Relaxed structures from a DFT study of Sc on W's site in W (Im-3m)

They can include metastable forms and reference structures, such as a clean host or a free molecule. Learned potentials proposed many of the starting structures, and made any amorphous part.

A periodic cell (ScW215), relaxed in r2SCAN:
216
Lattice="-9.507 9.507 9.507 9.507 -9.507 9.507 9.507 9.507 -9.507" pbc="T T T"
W 7.897 7.897 -7.897
W 6.341 6.341 -6.341
W 9.507 6.332 -6.332
W 6.332 9.507 -6.332
W 4.753 4.753 -4.753
W 7.923 4.754 -4.754
W 11.091 4.754 -4.754
W 4.754 7.923 -4.754
W 4.754 11.091 -4.754
W 7.923 7.923 -4.744
W 3.166 3.166 -3.166
W 6.336 3.169 -3.169
W 9.507 3.169 -3.169
W 12.678 3.169 -3.169
W 3.169 6.336 -3.169
W 6.338 6.338 -3.171
W 9.507 6.338 -3.167
W 3.169 9.507 -3.169
W 6.338 9.507 -3.167
W 3.169 12.678 -3.169
W 1.61 1.61 -1.61
W 4.763 1.584 -1.584
W 7.924 1.585 -1.585
W 11.089 1.585 -1.585
W 14.251 1.584 -1.584
W 1.584 4.763 -1.584
W 4.753 4.753 -1.584
W 7.922 4.753 -1.585
W 11.092 4.753 -1.585
W 1.585 7.924 -1.585
W 4.753 7.922 -1.585
W 7.922 7.922 -1.583
W 1.585 11.089 -1.585
W 4.753 11.092 -1.585
W 1.584 14.251 -1.584
Sc 0 0 0
W 3.164 0 0
W 6.34 0 0
W 9.507 0 0
W 12.674 0 0
W 15.849 0 0
W 0 3.164 0
W 3.175 3.175 0
W 6.34 3.169 0
W 9.507 3.169 0
W 12.674 3.169 0
W 0 6.34 0
W 3.169 6.34 0
W 6.338 6.338 0
W 9.507 6.338 0
W 0 9.507 0
W 3.169 9.507 0
W 6.338 9.507 0
W 0 12.674 0
W 3.169 12.674 0
W 0 15.849 0
W 1.61 -1.61 1.61
W 4.763 -1.584 1.584
W 7.924 -1.585 1.585
W 11.089 -1.585 1.585
W 14.251 -1.584 1.584
W -1.61 1.61 1.61
W 1.61 1.61 1.61
W 4.763 1.584 1.584
W 7.924 1.585 1.585
W 11.089 1.585 1.585
W 14.251 1.584 1.584
W -1.584 4.763 1.584
W 1.584 4.763 1.584
W 4.753 4.753 1.584
W 7.922 4.753 1.585
W 11.092 4.753 1.585
W -1.585 7.924 1.585
W 1.585 7.924 1.585
W 4.753 7.922 1.585
W 7.922 7.922 1.583
W -1.585 11.089 1.585
W 1.585 11.089 1.585
W 4.753 11.092 1.585
W -1.584 14.251 1.584
W 1.584 14.251 1.584
W 3.166 -3.166 3.166
W 6.336 -3.169 3.169
W 9.507 -3.169 3.169
W 12.678 -3.169 3.169
W 0 0 3.164
W 3.175 0 3.175
W 6.34 0 3.169
W 9.507 0 3.169
W 12.674 0 3.169
W -3.166 3.166 3.166
W 0 3.175 3.175
W 3.166 3.166 3.166
W 6.336 3.169 3.169
W 9.507 3.169 3.169
W 12.678 3.169 3.169
W -3.169 6.336 3.169
W 0 6.34 3.169
W 3.169 6.336 3.169
W 6.338 6.338 3.171
W 9.507 6.338 3.167
W -3.169 9.507 3.169
W 0 9.507 3.169
W 3.169 9.507 3.169
W 6.338 9.507 3.167
W -3.169 12.678 3.169
W 0 12.674 3.169
W 3.169 12.678 3.169
W 7.923 7.923 4.744
W 4.753 -4.753 4.753
W 7.923 -4.754 4.754
W 11.091 -4.754 4.754
W 1.584 -1.584 4.763
W 4.753 -1.584 4.753
W 7.922 -1.585 4.753
W 11.092 -1.585 4.753
W -1.584 1.584 4.763
W 1.584 1.584 4.763
W 4.753 1.584 4.753
W 7.922 1.585 4.753
W 11.092 1.585 4.753
W -4.753 4.753 4.753
W -1.584 4.753 4.753
W 1.584 4.753 4.753
W 4.753 4.753 4.753
W 7.923 4.754 4.754
W 11.091 4.754 4.754
W -4.754 7.923 4.754
W -1.585 7.922 4.753
W 1.585 7.922 4.753
W 4.754 7.923 4.754
W -4.754 11.091 4.754
W -1.585 11.092 4.753
W 1.585 11.092 4.753
W 4.754 11.091 4.754
W 6.341 -6.341 6.341
W 9.507 -6.332 6.332
W 3.169 -3.169 6.336
W 6.338 -3.171 6.338
W 9.507 -3.167 6.338
W 0 0 6.34
W 3.169 0 6.34
W 6.338 0 6.338
W 9.507 0 6.338
W -3.169 3.169 6.336
W 0 3.169 6.34
W 3.169 3.169 6.336
W 6.338 3.171 6.338
W 9.507 3.167 6.338
W -6.341 6.341 6.341
W -3.171 6.338 6.338
W 0 6.338 6.338
W 3.171 6.338 6.338
W 6.341 6.341 6.341
W 9.507 6.332 6.332
W -6.332 9.507 6.332
W -3.167 9.507 6.338
W 0 9.507 6.338
W 3.167 9.507 6.338
W 6.332 9.507 6.332
W 7.897 -7.897 7.897
W 4.754 -4.754 7.923
W 7.923 -4.744 7.923
W 1.585 -1.585 7.924
W 4.753 -1.585 7.922
W 7.922 -1.583 7.922
W -1.585 1.585 7.924
W 1.585 1.585 7.924
W 4.753 1.585 7.922
W 7.922 1.583 7.922
W 7.923 4.744 7.923
W -4.754 4.754 7.923
W -1.585 4.753 7.922
W 1.585 4.753 7.922
W 4.754 4.754 7.923
W -7.897 7.897 7.897
W -4.744 7.923 7.923
W -1.583 7.922 7.922
W 1.583 7.922 7.922
W 4.744 7.923 7.923
W 7.897 7.897 7.897
W 6.332 -6.332 9.507
W 3.169 -3.169 9.507
W 6.338 -3.167 9.507
W 0 0 9.507
W 3.169 0 9.507
W 6.338 0 9.507
W -3.169 3.169 9.507
W 0 3.169 9.507
W 3.169 3.169 9.507
W 6.338 3.167 9.507
W -6.332 6.332 9.507
W -3.167 6.338 9.507
W 0 6.338 9.507
W 3.167 6.338 9.507
W 6.332 6.332 9.507
W 4.754 -4.754 11.091
W 1.585 -1.585 11.089
W 4.753 -1.585 11.092
W -1.585 1.585 11.089
W 1.585 1.585 11.089
W 4.753 1.585 11.092
W -4.754 4.754 11.091
W -1.585 4.753 11.092
W 1.585 4.753 11.092
W 4.754 4.754 11.091
W 3.169 -3.169 12.678
W 0 0 12.674
W 3.169 0 12.674
W -3.169 3.169 12.678
W 0 3.169 12.674
W 3.169 3.169 12.678
W 1.584 -1.584 14.251
W -1.584 1.584 14.251
W 1.584 1.584 14.251
W 0 0 15.849
